Relaxed surfaces of Nb2Se (C2/m)

Miller indices refer to the conventional cell with roughly a = 14.0 Å, b = 3.4 Å, c = 9.3 Å, beta = 91.8°. A slab's termination, or an adsorbate's site, needn't be the most stable one. Unless it was free, the lattice is the bulk crystal's, which may come from another functional.

A (001) slab (8 Nb and 4 Se atoms), relaxed in RPBE with the first 6 atoms held:
12
Lattice="3.4591 0 0 -1.7296 7.0856 0 0 0 21.8679" pbc="T T F"
Se 1.73 5.35 6.207
Nb 0 3.374 6.474
Se 1.73 1.321 6.659
Nb 0 6.101 8.318
Nb 1.73 3.686 8.528
Nb 0 1.424 8.734
Nb 1.73 6.037 10.625
Nb 0 3.707 10.842
Nb 1.729 1.253 11.031
Se 0 6.056 12.706
Nb 1.73 4.008 12.888
Se 0 2.036 13.159

A (001) slab with H added as an adsorbate (1 H, 16 Nb and 8 Se atoms), relaxed in RPBE with the first 12 atoms held:
25
Lattice="6.9183 0 0 -1.7296 7.0856 0 0 0 21.8679" pbc="T T F"
Se 1.73 5.35 6.207
Se 5.189 5.35 6.207
Nb 0 3.374 6.474
Nb 3.459 3.374 6.474
Se 1.73 1.321 6.659
Se 5.189 1.321 6.659
Nb 0 6.101 8.318
Nb 3.459 6.101 8.318
Nb 1.73 3.686 8.528
Nb 5.189 3.686 8.528
Nb 0 1.424 8.734
Nb 3.459 1.424 8.734
H 0.002 0.845 10.577
Nb 1.728 6.035 10.656
Nb 5.192 6.003 10.672
Nb 0.007 3.713 10.862
Nb 3.454 3.728 10.857
Nb 1.81 1.264 11.109
Nb 5.111 1.266 11.109
Se 0.012 6.091 12.741
Se 3.45 6.087 12.738
Nb 1.723 4.025 12.913
Nb 5.197 4.032 12.901
Se 0 2.074 13.247
Se 3.462 2.06 13.209

A (001) slab with H added as an adsorbate (1 H, 16 Nb and 8 Se atoms), relaxed in RPBE with the first 12 atoms held:
25
Lattice="6.9183 0 0 -1.7296 7.0856 0 0 0 21.8679" pbc="T T F"
Se 1.73 5.35 6.207
Se 5.189 5.35 6.207
Nb 0 3.374 6.474
Nb 3.459 3.374 6.474
Se 1.73 1.321 6.659
Se 5.189 1.321 6.659
Nb 0 6.101 8.318
Nb 3.459 6.101 8.318
Nb 1.73 3.686 8.528
Nb 5.189 3.686 8.528
Nb 0 1.424 8.734
Nb 3.459 1.424 8.734
Nb 1.731 6.023 10.616
Nb 5.187 6.03 10.616
Nb -0.016 3.717 10.842
Nb 3.478 3.716 10.841
Nb 1.729 1.253 11.025
Nb 5.189 1.256 11.03
Se 0.004 6.039 12.681
Se 3.458 6.03 12.682
Nb 5.196 4.005 12.914
Nb 1.724 4.001 13.024
Se 0 2.023 13.141
Se 3.462 2.032 13.141
H 1.711 4.578 14.753

A (001) slab with S added as an adsorbate (16 Nb, 1 S and 8 Se atoms), relaxed in RPBE with the first 12 atoms held:
25
Lattice="6.9183 0 0 -1.7296 7.0856 0 0 0 21.8679" pbc="T T F"
Se 1.73 5.35 6.207
Se 5.189 5.35 6.207
Nb 0 3.374 6.474
Nb 3.459 3.374 6.474
Se 1.73 1.321 6.659
Se 5.189 1.321 6.659
Nb 0 6.101 8.318
Nb 3.459 6.101 8.318
Nb 1.73 3.686 8.528
Nb 5.189 3.686 8.528
Nb 0 1.424 8.734
Nb 3.459 1.424 8.734
Nb 1.734 6.017 10.621
Nb 5.192 6.008 10.632
Nb 0.009 3.719 10.845
Nb 3.459 3.714 10.841
Nb 1.724 1.283 11.027
Nb 5.205 1.286 11.037
Se -0.011 6.001 12.667
Se 3.476 6.041 12.674
Nb 1.779 3.994 12.926
Se 3.472 1.991 13.099
Se -0.008 2.057 13.112
Nb 5.128 4.039 13.398
S 5.118 4.35 15.572

A (001) slab with S added as an adsorbate (16 Nb, 1 S and 8 Se atoms), relaxed in RPBE with the first 12 atoms held:
25
Lattice="6.9183 0 0 -1.7296 7.0856 0 0 0 21.8679" pbc="T T F"
Se 1.73 5.35 6.207
Se 5.189 5.35 6.207
Nb 0 3.374 6.474
Nb 3.459 3.374 6.474
Se 1.73 1.321 6.659
Se 5.189 1.321 6.659
Nb 0 6.101 8.318
Nb 3.459 6.101 8.318
Nb 1.73 3.686 8.528
Nb 5.189 3.686 8.528
Nb 0 1.424 8.734
Nb 3.459 1.424 8.734
Nb 1.784 6.002 10.631
Nb 5.144 6.002 10.627
Nb 0.001 3.73 10.906
Nb 3.471 3.713 10.864
Nb 1.77 1.297 10.987
Nb 5.152 1.263 11.002
Se 0.015 6.131 12.547
Se 3.448 5.9 12.775
Se -0.008 1.834 12.945
Se 3.462 2.095 13.19
Nb 1.595 3.965 13.195
Nb 5.324 3.975 13.179
S 0.006 4.175 15.023

A (001) slab (16 Nb and 8 Se atoms), relaxed in RPBE with the first 12 atoms held:
24
Lattice="6.9183 0 0 -1.7296 7.0856 0 0 0 21.8679" pbc="T T F"
Se 1.73 5.35 6.207
Se 5.189 5.35 6.207
Nb 0 3.374 6.474
Nb 3.459 3.374 6.474
Se 1.73 1.321 6.659
Se 5.189 1.321 6.659
Nb 0 6.101 8.318
Nb 3.459 6.101 8.318
Nb 1.73 3.686 8.528
Nb 5.189 3.686 8.528
Nb 0 1.424 8.734
Nb 3.459 1.424 8.734
Nb 1.728 6.046 10.624
Nb 5.189 6.044 10.625
Nb 0 3.714 10.846
Nb 3.46 3.714 10.844
Nb 1.725 1.263 11.036
Nb 5.19 1.263 11.035
Se 0 6.065 12.706
Se 3.459 6.066 12.702
Nb 1.733 4.018 12.89
Nb 5.183 4.018 12.888
Se 0.001 2.047 13.162
Se 3.459 2.042 13.155

A (001) slab with OH added as an adsorbate (1 H, 16 Nb, 1 O and 8 Se atoms), relaxed in RPBE with the first 12 atoms held:
26
Lattice="6.9183 0 0 -1.7296 7.0856 0 0 0 21.8679" pbc="T T F"
Se 1.73 5.35 6.207
Se 5.189 5.35 6.207
Nb 0 3.374 6.474
Nb 3.459 3.374 6.474
Se 1.73 1.321 6.659
Se 5.189 1.321 6.659
Nb 0 6.101 8.318
Nb 3.459 6.101 8.318
Nb 1.73 3.686 8.528
Nb 5.189 3.686 8.528
Nb 0 1.424 8.734
Nb 3.459 1.424 8.734
Nb 1.728 6.015 10.618
Nb 5.192 6.025 10.618
Nb 0.005 3.709 10.86
Nb 3.462 3.712 10.858
Nb 1.736 1.258 11.021
Nb 5.183 1.262 11.029
Se 0 6.049 12.666
Se 3.468 6.034 12.651
Nb 5.212 3.997 12.905
Se 0 2 13.132
Se 3.465 2.031 13.13
Nb 1.695 3.996 13.16
O 1.777 4.452 15.089
H 1.04 4.698 15.668

A (001) slab with OH added as an adsorbate (1 H, 16 Nb, 1 O and 8 Se atoms), relaxed in RPBE with the first 12 atoms held:
26
Lattice="6.9183 0 0 -1.7296 7.0856 0 0 0 21.8679" pbc="T T F"
Se 1.73 5.35 6.207
Se 5.189 5.35 6.207
Nb 0 3.374 6.474
Nb 3.459 3.374 6.474
Se 1.73 1.321 6.659
Se 5.189 1.321 6.659
Nb 0 6.101 8.318
Nb 3.459 6.101 8.318
Nb 1.73 3.686 8.528
Nb 5.189 3.686 8.528
Nb 0 1.424 8.734
Nb 3.459 1.424 8.734
Nb 1.769 6.014 10.63
Nb 5.151 6.017 10.627
Nb -0.002 3.721 10.863
Nb 3.464 3.719 10.856
Nb 1.764 1.283 11.014
Nb 5.149 1.272 11.012
Se 0.019 6.196 12.605
Se 3.448 5.958 12.742
Se -0.017 1.878 13.004
Nb 1.556 4.019 13.048
Nb 5.355 4.045 13.035
Se 3.465 2.174 13.223
O -0.003 4.255 14.693
H -0.009 3.47 15.269
